Relaxed structures: Fm-3m BaO(100) on Pnnm CaCl2(010)

10 cells of BaO(100) on 6 of CaCl2(010), with [021] along [100]; the film is strained by +0.8% and +0.6% in the plane and −0.2% along its normal. The learned potential PET-MAD placed the film on the substrate, for up to three pairs of terminations. DFT then relaxed up to 6 Å on each side of the interface, with the rest of the substrate held and the rest of the film rigid, and the same atoms of each slab alone.

The interface (70 Ba, 36 Ca, 72 Cl and 70 O atoms), relaxed in r2SCAN+rVV10:
248
Lattice="0 12.407 0 -12.4273 0 0 0 0 51.84" pbc="T T F"
Cl -12.422 4.192 6.794
Cl -8.28 4.192 6.794
Cl -4.138 4.192 6.794
Cl -12.422 10.395 6.794
Cl -8.28 10.395 6.794
Cl -4.138 10.395 6.794
Ca -10.353 3.147 8.079
Ca -6.211 3.147 8.079
Ca -2.068 3.147 8.079
Ca -10.353 9.351 8.079
Ca -6.211 9.351 8.079
Ca -2.068 9.351 8.079
Cl -12.423 1.544 9.035
Cl -8.281 1.544 9.035
Cl -4.138 1.544 9.035
Cl -12.423 7.747 9.035
Cl -8.281 7.747 9.035
Cl -4.138 7.747 9.035
Cl -10.354 4.706 10.283
Cl -6.212 4.706 10.283
Cl -2.07 4.706 10.283
Cl -10.354 10.91 10.283
Cl -6.212 10.91 10.283
Cl -2.07 10.91 10.283
Ca -8.285 0 11.273
Ca -4.142 0 11.273
Ca 0 0 11.273
Ca -8.285 6.204 11.273
Ca -4.142 6.204 11.273
Ca 0 6.204 11.273
Cl -10.356 1.423 12.346
Cl -6.214 1.423 12.346
Cl -2.071 1.423 12.346
Cl -10.356 7.627 12.346
Cl -6.214 7.627 12.346
Cl -2.071 7.627 12.346
Cl -8.285 4.525 13.421
Cl -4.142 4.525 13.421
Cl 0 4.525 13.421
Cl -8.285 10.728 13.421
Cl -4.142 10.728 13.421
Cl 0 10.728 13.421
Ca -10.356 3.102 14.501
Ca -6.214 3.102 14.501
Ca -2.071 3.102 14.501
Ca -10.356 9.305 14.501
Ca -6.214 9.305 14.501
Ca -2.071 9.305 14.501
Cl -8.285 1.679 15.582
Cl -4.142 1.679 15.582
Cl 0 1.679 15.582
Cl -8.285 7.882 15.582
Cl -4.142 7.882 15.582
Cl 0 7.882 15.582
Cl -10.356 4.78 16.656
Cl -6.214 4.78 16.656
Cl -2.071 4.78 16.656
Cl -10.356 10.984 16.656
Cl -6.214 10.984 16.656
Cl -2.071 10.984 16.656
Ca -8.285 0 17.737
Ca -4.142 0 17.737
Ca 0 0 17.737
Ca -8.285 6.204 17.737
Ca -4.142 6.204 17.737
Ca 0 6.204 17.737
Cl -10.356 1.423 18.818
Cl -6.214 1.423 18.818
Cl -2.071 1.423 18.818
Cl -10.356 7.627 18.818
Cl -6.214 7.627 18.818
Cl -2.071 7.627 18.818
Cl -8.285 4.525 19.892
Cl -4.142 4.525 19.892
Cl 0 4.525 19.892
Cl -8.285 10.728 19.892
Cl -4.142 10.728 19.892
Cl 0 10.728 19.892
Ca -10.35 3.084 20.975
Ca -6.214 3.082 20.959
Ca -2.065 3.104 20.962
Ca -10.362 9.304 20.977
Ca -6.214 9.308 20.985
Ca -2.081 9.286 20.977
Cl -4.118 1.581 21.922
Cl 0.001 1.577 21.936
Cl -8.27 1.568 21.955
Cl -8.298 7.805 21.973
Cl -4.171 7.782 21.977
Cl -0.01 7.802 21.992
Cl -10.551 4.59 23.247
Cl -6.377 4.598 23.207
Cl -1.94 10.835 23.223
Cl -2.227 4.565 23.288
Cl -10.184 10.796 23.284
Cl -6.066 10.82 23.294
Ca -12.249 0.015 24.116
Ca -3.957 0.076 24.132
Ca -8.484 6.187 24.113
Ca -8.106 0.062 24.199
Ca -4.338 6.18 24.163
Ca -0.21 6.225 24.186
Cl -10.207 1.335 25.196
Cl -6.008 1.351 25.213
Cl -2.3 7.489 25.256
Cl -1.858 1.186 25.352
Cl -10.553 7.309 25.388
Cl -6.432 7.302 25.373
Ba -9.778 1.126 28.497
Ba -6.022 2.363 28.456
Ba -2.268 3.571 28.472
Ba -10.964 4.844 28.509
Ba -7.254 6.103 28.529
Ba -3.542 7.352 28.482
Ba -12.229 8.55 28.455
Ba -8.506 9.764 28.515
Ba -4.8 11.04 28.549
Ba -1.085 12.291 28.522
O -8.477 3.643 28.623
O -4.738 4.857 28.565
O -0.995 6.048 28.592
O -2.292 9.832 28.645
O -11.032 11.044 28.585
O -7.332 12.254 28.592
O -3.587 1.106 28.668
O -12.235 2.379 28.677
O -9.7 7.316 28.712
O -5.992 8.604 28.709
O -2.299 3.606 31.137
O -12.243 8.563 31.13
O -9.752 1.11 31.176
Ba -3.547 1.13 31.229
Ba -12.237 2.361 31.233
O -6.031 2.363 31.153
Ba -8.498 3.596 31.218
O -10.989 4.838 31.156
Ba -4.768 4.835 31.194
O -7.241 6.07 31.178
Ba -1.052 6.077 31.194
Ba -9.761 7.32 31.243
O -3.524 7.311 31.151
Ba -6.023 8.556 31.249
O -8.518 9.816 31.151
Ba -2.287 9.795 31.222
Ba -11 11.04 31.201
O -4.79 11.05 31.158
Ba -7.279 12.294 31.204
O -1.056 12.28 31.168
Ba -9.751 1.118 33.982
O -3.537 1.118 33.982
O -12.236 2.359 33.982
Ba -6.022 2.359 33.982
O -8.508 3.6 33.982
Ba -2.294 3.6 33.982
Ba -10.993 4.84 33.982
O -4.78 4.84 33.982
Ba -7.265 6.081 33.982
O -1.052 6.081 33.982
O -9.751 7.322 33.982
Ba -3.537 7.322 33.982
Ba -12.236 8.562 33.982
O -6.022 8.562 33.982
Ba -8.508 9.803 33.982
O -2.294 9.803 33.982
O -10.993 11.044 33.982
Ba -4.78 11.044 33.982
O -7.265 12.285 33.982
Ba -1.052 12.285 33.982
O -9.751 1.118 36.735
Ba -3.537 1.118 36.735
Ba -12.236 2.359 36.735
O -6.022 2.359 36.735
Ba -8.508 3.6 36.735
O -2.294 3.6 36.735
O -10.993 4.84 36.735
Ba -4.78 4.84 36.735
O -7.265 6.081 36.735
Ba -1.052 6.081 36.735
Ba -9.751 7.322 36.735
O -3.537 7.322 36.735
O -12.236 8.562 36.735
Ba -6.022 8.562 36.735
O -8.508 9.803 36.735
Ba -2.294 9.803 36.735
Ba -10.993 11.044 36.735
O -4.78 11.044 36.735
Ba -7.265 12.285 36.735
O -1.052 12.285 36.735
Ba -9.751 1.118 39.488
O -3.537 1.118 39.488
O -12.236 2.359 39.488
Ba -6.022 2.359 39.488
O -8.508 3.6 39.488
Ba -2.294 3.6 39.488
Ba -10.993 4.84 39.488
O -4.78 4.84 39.488
Ba -7.265 6.081 39.488
O -1.052 6.081 39.488
O -9.751 7.322 39.488
Ba -3.537 7.322 39.488
Ba -12.236 8.562 39.488
O -6.022 8.562 39.488
Ba -8.508 9.803 39.488
O -2.294 9.803 39.488
O -10.993 11.044 39.488
Ba -4.78 11.044 39.488
O -7.265 12.285 39.488
Ba -1.052 12.285 39.488
O -9.763 1.121 42.313
Ba -3.534 1.122 42.255
Ba -12.234 2.363 42.255
O -6.034 2.361 42.313
Ba -8.505 3.604 42.255
O -2.306 3.602 42.313
O -11.005 4.843 42.313
Ba -4.777 4.844 42.255
O -7.277 6.083 42.313
Ba -1.049 6.085 42.255
Ba -9.748 7.326 42.255
O -3.549 7.324 42.313
O -12.248 8.565 42.313
Ba -6.02 8.566 42.255
O -8.52 9.805 42.313
Ba -2.292 9.807 42.255
Ba -10.991 11.048 42.255
O -4.792 11.046 42.313
Ba -7.263 12.289 42.255
O -1.063 12.287 42.313
O -3.543 1.106 44.838
O -12.242 2.347 44.838
O -8.514 3.587 44.838
O -4.785 4.828 44.838
O -1.057 6.069 44.838
O -9.756 7.309 44.838
O -6.028 8.55 44.838
O -2.3 9.791 44.838
O -10.999 11.031 44.838
O -7.271 12.272 44.838
Ba -9.752 1.116 44.969
Ba -6.024 2.357 44.969
Ba -2.296 3.597 44.969
Ba -10.995 4.838 44.969
Ba -7.267 6.079 44.969
Ba -3.539 7.319 44.969
Ba -12.238 8.56 44.969
Ba -8.51 9.801 44.969
Ba -4.781 11.041 44.969
Ba -1.053 12.282 44.969

The strained slab of Fm-3m BaO(100) alone (70 Ba and 70 O atoms), relaxed in r2SCAN+rVV10:
140
Lattice="0 12.407 0 -12.4273 0 0 0 0 30.24" pbc="T T F"
Ba -9.755 1.107 6.891
Ba -6.027 2.348 6.891
Ba -2.298 3.588 6.891
Ba -10.997 4.829 6.891
Ba -7.269 6.07 6.891
Ba -3.541 7.311 6.891
Ba -12.24 8.551 6.891
Ba -8.512 9.792 6.891
Ba -4.784 11.033 6.891
Ba -1.056 12.273 6.891
O -3.543 1.103 7.024
O -12.242 2.344 7.024
O -8.514 3.584 7.024
O -4.786 4.825 7.024
O -1.057 6.066 7.024
O -9.757 7.306 7.024
O -6.028 8.547 7.024
O -2.3 9.788 7.024
O -10.999 11.028 7.024
O -7.271 12.269 7.024
O -9.756 1.107 9.527
O -6.028 2.348 9.527
O -2.3 3.589 9.527
O -10.999 4.83 9.527
O -7.27 6.07 9.527
O -3.542 7.311 9.527
O -12.241 8.552 9.527
O -8.513 9.792 9.527
O -4.785 11.033 9.527
O -1.057 12.274 9.527
Ba -3.54 1.107 9.604
Ba -12.239 2.347 9.604
Ba -8.511 3.588 9.604
Ba -4.783 4.829 9.604
Ba -1.055 6.069 9.604
Ba -9.754 7.31 9.604
Ba -6.026 8.551 9.604
Ba -2.297 9.792 9.604
Ba -10.996 11.032 9.604
Ba -7.268 12.273 9.604
Ba -9.752 1.107 12.367
O -3.539 1.107 12.367
O -12.238 2.348 12.367
Ba -6.024 2.348 12.367
O -8.51 3.589 12.367
Ba -2.296 3.589 12.367
Ba -10.995 4.829 12.367
O -4.782 4.829 12.367
Ba -7.267 6.07 12.367
O -1.053 6.07 12.367
O -9.752 7.311 12.367
Ba -3.539 7.311 12.367
Ba -12.238 8.551 12.367
O -6.024 8.551 12.367
Ba -8.51 9.792 12.367
O -2.296 9.792 12.367
O -10.995 11.033 12.367
Ba -4.782 11.033 12.367
O -7.267 12.274 12.367
Ba -1.053 12.274 12.367
O -9.752 1.107 15.12
Ba -3.539 1.107 15.12
Ba -12.238 2.348 15.12
O -6.024 2.348 15.12
Ba -8.51 3.589 15.12
O -2.296 3.589 15.12
O -10.995 4.829 15.12
Ba -4.782 4.829 15.12
O -7.267 6.07 15.12
Ba -1.053 6.07 15.12
Ba -9.752 7.311 15.12
O -3.539 7.311 15.12
O -12.238 8.551 15.12
Ba -6.024 8.551 15.12
O -8.51 9.792 15.12
Ba -2.296 9.792 15.12
Ba -10.995 11.033 15.12
O -4.782 11.033 15.12
Ba -7.267 12.274 15.12
O -1.053 12.274 15.12
Ba -9.752 1.107 17.873
O -3.539 1.107 17.873
O -12.238 2.348 17.873
Ba -6.024 2.348 17.873
O -8.51 3.589 17.873
Ba -2.296 3.589 17.873
Ba -10.995 4.829 17.873
O -4.782 4.829 17.873
Ba -7.267 6.07 17.873
O -1.053 6.07 17.873
O -9.752 7.311 17.873
Ba -3.539 7.311 17.873
Ba -12.238 8.551 17.873
O -6.024 8.551 17.873
Ba -8.51 9.792 17.873
O -2.296 9.792 17.873
O -10.995 11.033 17.873
Ba -4.782 11.033 17.873
O -7.267 12.274 17.873
Ba -1.053 12.274 17.873
Ba -3.536 1.111 20.64
Ba -12.235 2.352 20.64
Ba -8.507 3.592 20.64
Ba -4.779 4.833 20.64
Ba -1.051 6.074 20.64
Ba -9.75 7.315 20.64
Ba -6.022 8.555 20.64
Ba -2.294 9.796 20.64
Ba -10.993 11.037 20.64
Ba -7.264 12.277 20.64
O -9.764 1.109 20.698
O -6.036 2.35 20.698
O -2.308 3.591 20.698
O -11.007 4.832 20.698
O -7.279 6.072 20.698
O -3.551 7.313 20.698
O -12.25 8.554 20.698
O -8.522 9.794 20.698
O -4.793 11.035 20.698
O -1.065 12.276 20.698
O -3.544 1.095 23.223
O -12.244 2.336 23.223
O -8.515 3.576 23.223
O -4.787 4.817 23.223
O -1.059 6.058 23.223
O -9.758 7.298 23.223
O -6.03 8.539 23.223
O -2.302 9.78 23.223
O -11.001 11.02 23.223
O -7.273 12.261 23.223
Ba -9.754 1.105 23.354
Ba -6.026 2.345 23.354
Ba -2.298 3.586 23.354
Ba -10.997 4.827 23.354
Ba -7.269 6.067 23.354
Ba -3.541 7.308 23.354
Ba -12.239 8.549 23.354
Ba -8.511 9.79 23.354
Ba -4.783 11.03 23.354
Ba -1.055 12.271 23.354
